Relaxed structures: Pm-3m ZrRu(110) on Pmmn Cu3Al(100)

3 cells of ZrRu(110) on 2 of Cu3Al(100), with [1-10] along [001]; the film is strained by +4.4% and −2.3% in the plane and +0.1% along its normal. The learned potential PET-MAD placed the film on the substrate, for up to three pairs of terminations. DFT then relaxed up to 6 Å on each side of the interface, with the rest of the substrate held and the rest of the film rigid, and the same atoms of each slab alone.

The interface (12 Al, 36 Cu, 15 Ru and 15 Zr atoms), relaxed in r2SCAN+rVV10:
78
Lattice="4.4982 0 0 0 10.1922 0 0 0 35.84" pbc="T T F"
Al 3.758 2.546 6.906
Al 3.758 7.642 6.906
Cu 1.508 1.272 6.998
Cu 1.505 3.82 6.999
Cu 3.753 5.094 6.998
Cu 1.508 6.368 6.998
Cu 1.505 8.916 6.999
Cu 3.753 10.19 6.998
Al 0.734 0 9.062
Cu 2.978 1.283 9.072
Cu 0.72 2.546 9.075
Cu 2.976 3.812 9.07
Al 0.734 5.096 9.062
Cu 2.978 6.379 9.072
Cu 0.72 7.642 9.075
Cu 2.976 8.908 9.07
Cu 3.748 -0.001 11.139
Cu 1.504 1.27 11.142
Al 3.743 2.549 11.144
Cu 1.504 3.824 11.142
Cu 3.748 5.095 11.139
Cu 1.504 6.366 11.142
Al 3.743 7.645 11.144
Cu 1.504 8.92 11.142
Al 0.767 0 13.216
Cu 2.982 1.287 13.215
Cu 0.753 2.546 13.228
Cu 2.958 3.831 13.23
Al 0.71 5.096 13.237
Cu 2.959 6.362 13.229
Cu 0.753 7.647 13.228
Cu 2.982 8.906 13.215
Cu 3.807 0.001 15.222
Cu 1.533 1.292 15.34
Al 3.753 2.58 15.265
Cu 1.477 3.856 15.338
Cu 1.478 6.338 15.337
Al 3.755 7.615 15.264
Cu 1.534 8.903 15.34
Cu 3.693 5.097 15.363
Cu 3.141 1.212 17.296
Cu 3.145 8.982 17.296
Al 0.887 0.003 17.411
Cu 0.704 2.557 17.399
Cu 0.709 7.638 17.397
Cu 2.867 3.711 17.457
Al 0.439 5.098 17.546
Cu 2.871 6.488 17.454
Ru 4.342 0.009 19.726
Zr 2.117 1.731 19.671
Ru 4.44 3.463 19.743
Ru 4.439 6.747 19.743
Zr 2.116 8.479 19.672
Zr 2.243 5.105 19.75
Ru 2.126 0.009 21.992
Zr 4.39 1.703 21.986
Ru 2.166 3.393 22.009
Zr 4.433 5.105 22.024
Ru 2.166 6.819 22.009
Zr 4.389 8.508 21.986
Ru 4.404 0.009 24.291
Zr 2.155 1.708 24.291
Ru 4.404 3.407 24.291
Zr 2.155 5.106 24.291
Ru 4.404 6.804 24.291
Zr 2.155 8.503 24.291
Ru 2.154 0.008 26.6
Zr 4.405 1.71 26.624
Ru 2.154 3.406 26.6
Zr 4.405 5.107 26.624
Ru 2.154 6.803 26.6
Zr 4.405 8.505 26.624
Ru 4.4 0.01 28.699
Ru 4.4 3.407 28.699
Ru 4.4 6.805 28.699
Zr 2.154 1.71 28.941
Zr 2.154 5.107 28.941
Zr 2.154 8.504 28.941

The strained slab of Pm-3m ZrRu(110) alone (15 Ru and 15 Zr atoms), relaxed in r2SCAN+rVV10:
30
Lattice="4.4982 0 0 0 10.1922 0 0 0 22.4" pbc="T T F"
Zr 2.151 1.717 6.577
Zr 2.151 5.115 6.577
Zr 2.151 8.512 6.577
Ru 4.398 0.018 6.839
Ru 4.398 3.416 6.839
Ru 4.398 6.813 6.839
Ru 2.15 0.018 8.925
Zr 4.399 1.716 8.89
Ru 2.15 3.415 8.925
Zr 4.399 5.114 8.89
Ru 2.15 6.813 8.925
Zr 4.399 8.511 8.89
Ru 4.4 0.018 11.199
Zr 2.151 1.717 11.199
Ru 4.4 3.416 11.199
Zr 2.151 5.114 11.199
Ru 4.4 6.813 11.199
Zr 2.151 8.512 11.199
Ru 2.149 0.017 13.507
Zr 4.4 1.719 13.532
Ru 2.149 3.415 13.507
Zr 4.4 5.116 13.532
Ru 2.149 6.812 13.507
Zr 4.4 8.514 13.532
Ru 4.396 0.019 15.607
Ru 4.396 3.416 15.607
Ru 4.396 6.814 15.607
Zr 2.15 1.719 15.849
Zr 2.15 5.116 15.849
Zr 2.15 8.513 15.849
